Relaxed structures: P-3m1 MgCl2(0001) on P63/mmc GaS(0001)

7 cells of MgCl2(0001) on 7 of GaS(0001), with [5-1-40] along [5-4-10]; the film is strained by −1.0% and −1.0% in the plane and +1.4% along its normal. The learned potential PET-MAD placed the film on the substrate, for up to three pairs of terminations. DFT then relaxed up to 6 Å on each side of the interface, with the rest of the substrate held and the rest of the film rigid, and the same atoms of each slab alone.

The interface (56 Cl, 42 Ga, 28 Mg and 42 S atoms), relaxed in r2SCAN+rVV10:
168
Lattice="-1.7892 9.2969 0 -7.1568 -6.198 0 0 0 57.6" pbc="T T F"
S -7.157 -4.129 6.867
S -5.368 -1.03 6.867
S -1.789 -1.03 6.867
S -7.157 2.069 6.867
S -3.578 2.069 6.867
S -5.367 5.168 6.867
S -1.789 5.168 6.867
Ga -7.157 -2.063 7.948
Ga -3.579 -2.063 7.948
Ga -5.368 1.036 7.948
Ga -1.789 1.036 7.948
Ga -7.157 4.135 7.948
Ga -3.579 4.135 7.948
Ga -1.789 7.234 7.948
Ga -7.155 -2.067 10.393
Ga -3.576 -2.066 10.393
Ga -5.366 1.032 10.393
Ga -1.787 1.032 10.393
Ga -7.155 4.131 10.393
Ga -3.576 4.131 10.393
Ga -1.787 7.23 10.393
S -7.157 -4.132 11.47
S -5.368 -1.033 11.47
S -1.789 -1.033 11.47
S -7.157 2.066 11.47
S -3.578 2.066 11.47
S -5.368 5.165 11.47
S -1.789 5.165 11.47
S -7.157 -2.066 14.621
S -3.578 -2.066 14.621
S -5.368 1.033 14.621
S -1.789 1.033 14.621
S -7.157 4.132 14.621
S -3.578 4.132 14.621
S -1.789 7.231 14.621
Ga -7.157 -4.132 15.694
Ga -5.368 -1.033 15.694
Ga -1.789 -1.033 15.694
Ga -7.157 2.066 15.694
Ga -3.578 2.066 15.694
Ga -5.368 5.165 15.694
Ga -1.789 5.165 15.694
Ga -7.157 -4.132 18.131
Ga -5.368 -1.033 18.131
Ga -1.789 -1.033 18.131
Ga -7.157 2.066 18.131
Ga -3.578 2.066 18.131
Ga -5.368 5.165 18.131
Ga -1.789 5.165 18.131
S -7.157 -2.066 19.205
S -3.578 -2.066 19.205
S -5.368 1.033 19.205
S -1.789 1.033 19.205
S -7.157 4.132 19.205
S -3.578 4.132 19.205
S -1.789 7.231 19.205
S -7.157 -4.132 22.356
S -5.368 -1.033 22.356
S -1.789 -1.033 22.356
S -7.157 2.066 22.356
S -3.578 2.066 22.356
S -5.368 5.165 22.356
S -1.789 5.165 22.356
Ga -7.157 -2.064 23.425
Ga -3.577 -2.066 23.426
Ga -5.367 1.035 23.43
Ga -1.792 1.032 23.429
Ga -7.158 4.131 23.426
Ga -3.577 4.131 23.43
Ga -1.789 7.231 23.428
Ga -7.158 -2.059 25.859
Ga -3.572 -2.07 25.861
Ga -5.367 1.041 25.869
Ga -1.798 1.029 25.868
Ga -7.162 4.126 25.86
Ga -3.572 4.128 25.869
Ga -1.789 7.231 25.866
S -7.162 -4.127 26.922
S -5.359 -1.033 26.924
S -1.788 -1.038 26.945
S -7.161 2.065 26.945
S -5.37 5.156 26.927
S -1.785 5.169 26.944
S -3.578 2.066 26.952
Cl -2.818 0.219 30.324
Cl -5.621 2.432 30.323
Cl -2.305 3.749 30.326
Cl -5.118 5.985 30.348
Cl -1.792 7.298 30.321
Cl -6.636 -4.659 30.353
Cl -6.149 -1.12 30.35
Mg -5.371 -3.03 31.741
Mg -2.046 -1.697 31.713
Mg -8.19 -0.818 31.714
Mg -4.861 0.512 31.712
Mg -1.538 1.837 31.716
Mg -7.667 2.719 31.714
Mg -4.347 4.053 31.712
Cl -7.425 -2.737 33.109
Cl -4.09 -1.399 33.107
Cl -0.77 -0.082 33.1
Cl -6.906 0.807 33.099
Cl -3.583 2.134 33.099
Cl -6.386 4.341 33.108
Cl -3.069 5.677 33.098
Cl -6.646 -4.655 36.202
Cl -6.135 -1.114 36.202
Cl -2.812 0.215 36.202
Cl -5.624 2.428 36.202
Cl -2.301 3.756 36.202
Cl -5.113 5.97 36.202
Cl -1.79 7.298 36.202
Mg -5.369 -3.031 37.584
Mg -2.046 -1.703 37.584
Mg -8.18 -0.818 37.584
Mg -4.857 0.51 37.584
Mg -1.535 1.839 37.584
Mg -7.669 2.724 37.584
Mg -4.346 4.052 37.584
Cl -7.414 -2.736 38.966
Cl -4.091 -1.408 38.966
Cl -0.769 -0.08 38.966
Cl -6.903 0.805 38.966
Cl -3.58 2.133 38.966
Cl -6.392 4.347 38.966
Cl -3.069 5.675 38.966
Cl -6.646 -4.655 42.128
Cl -6.135 -1.114 42.128
Cl -2.812 0.215 42.128
Cl -5.624 2.428 42.128
Cl -2.301 3.756 42.128
Cl -5.113 5.97 42.128
Cl -1.79 7.298 42.128
Mg -5.369 -3.031 43.51
Mg -2.046 -1.703 43.51
Mg -8.18 -0.818 43.51
Mg -4.857 0.51 43.51
Mg -1.535 1.839 43.51
Mg -7.669 2.724 43.51
Mg -4.346 4.052 43.51
Cl -7.414 -2.736 44.892
Cl -4.091 -1.408 44.892
Cl -0.769 -0.08 44.892
Cl -6.903 0.805 44.892
Cl -3.58 2.133 44.892
Cl -6.392 4.347 44.892
Cl -3.069 5.675 44.892
Cl -6.647 -4.66 47.995
Cl -6.136 -1.119 47.995
Cl -2.813 0.209 47.995
Cl -5.625 2.423 47.995
Cl -2.302 3.751 47.995
Cl -5.114 5.965 47.995
Cl -1.791 7.293 47.995
Mg -5.371 -3.037 49.373
Mg -2.048 -1.708 49.373
Mg -8.182 -0.823 49.373
Mg -4.86 0.505 49.373
Mg -1.537 1.833 49.373
Mg -7.671 2.719 49.373
Mg -4.348 4.047 49.373
Cl -7.414 -2.741 50.764
Cl -4.091 -1.413 50.764
Cl -0.768 -0.085 50.764
Cl -6.903 0.801 50.764
Cl -3.58 2.129 50.764
Cl -6.391 4.343 50.764
Cl -3.069 5.671 50.764

The strained slab of P-3m1 MgCl2(0001) alone (56 Cl and 28 Mg atoms), relaxed in r2SCAN+rVV10:
84
Lattice="-1.7892 9.2969 0 -7.1568 -6.198 0 0 0 33.6" pbc="T T F"
Cl -6.648 -4.657 6.592
Cl -6.138 -1.115 6.593
Cl -2.814 0.212 6.592
Cl -5.626 2.425 6.593
Cl -2.302 3.753 6.594
Cl -5.115 5.967 6.591
Cl -1.795 7.297 6.596
Mg -5.37 -3.032 7.98
Mg -2.047 -1.705 7.977
Mg -8.182 -0.82 7.984
Mg -4.859 0.51 7.981
Mg -1.536 1.837 7.982
Mg -7.67 2.725 7.984
Mg -4.348 4.052 7.981
Cl -7.414 -2.739 9.36
Cl -4.091 -1.409 9.359
Cl -0.77 -0.082 9.36
Cl -6.902 0.805 9.361
Cl -3.58 2.133 9.36
Cl -6.392 4.347 9.359
Cl -3.07 5.674 9.36
Cl -6.642 -4.658 12.447
Cl -6.131 -1.116 12.447
Cl -2.808 0.212 12.447
Cl -5.62 2.426 12.447
Cl -2.297 3.754 12.447
Cl -5.109 5.967 12.447
Cl -1.786 7.295 12.447
Mg -5.364 -3.034 13.829
Mg -2.042 -1.706 13.829
Mg -8.176 -0.82 13.829
Mg -4.853 0.508 13.829
Mg -1.53 1.836 13.829
Mg -7.665 2.721 13.829
Mg -4.342 4.05 13.829
Cl -7.41 -2.739 15.211
Cl -4.087 -1.411 15.211
Cl -0.765 -0.083 15.211
Cl -6.899 0.803 15.211
Cl -3.576 2.131 15.211
Cl -6.388 4.344 15.211
Cl -3.065 5.673 15.211
Cl -6.642 -4.658 18.373
Cl -6.131 -1.116 18.373
Cl -2.808 0.212 18.373
Cl -5.62 2.426 18.373
Cl -2.297 3.754 18.373
Cl -5.109 5.967 18.373
Cl -1.786 7.295 18.373
Mg -5.364 -3.034 19.756
Mg -2.042 -1.706 19.756
Mg -8.176 -0.82 19.756
Mg -4.853 0.508 19.756
Mg -1.53 1.836 19.756
Mg -7.665 2.721 19.756
Mg -4.342 4.05 19.756
Cl -7.41 -2.739 21.137
Cl -4.087 -1.411 21.137
Cl -0.765 -0.083 21.137
Cl -6.899 0.803 21.137
Cl -3.576 2.131 21.137
Cl -6.388 4.344 21.137
Cl -3.065 5.673 21.137
Cl -6.643 -4.663 24.24
Cl -6.132 -1.121 24.24
Cl -2.809 0.207 24.24
Cl -5.621 2.42 24.24
Cl -2.298 3.749 24.24
Cl -5.11 5.962 24.24
Cl -1.787 7.29 24.24
Mg -5.367 -3.039 25.618
Mg -2.044 -1.711 25.618
Mg -8.178 -0.826 25.618
Mg -4.856 0.503 25.618
Mg -1.533 1.831 25.618
Mg -7.667 2.716 25.618
Mg -4.344 4.044 25.618
Cl -7.41 -2.743 27.009
Cl -4.087 -1.415 27.009
Cl -0.764 -0.087 27.009
Cl -6.899 0.798 27.009
Cl -3.576 2.126 27.009
Cl -6.387 4.34 27.009
Cl -3.065 5.668 27.009
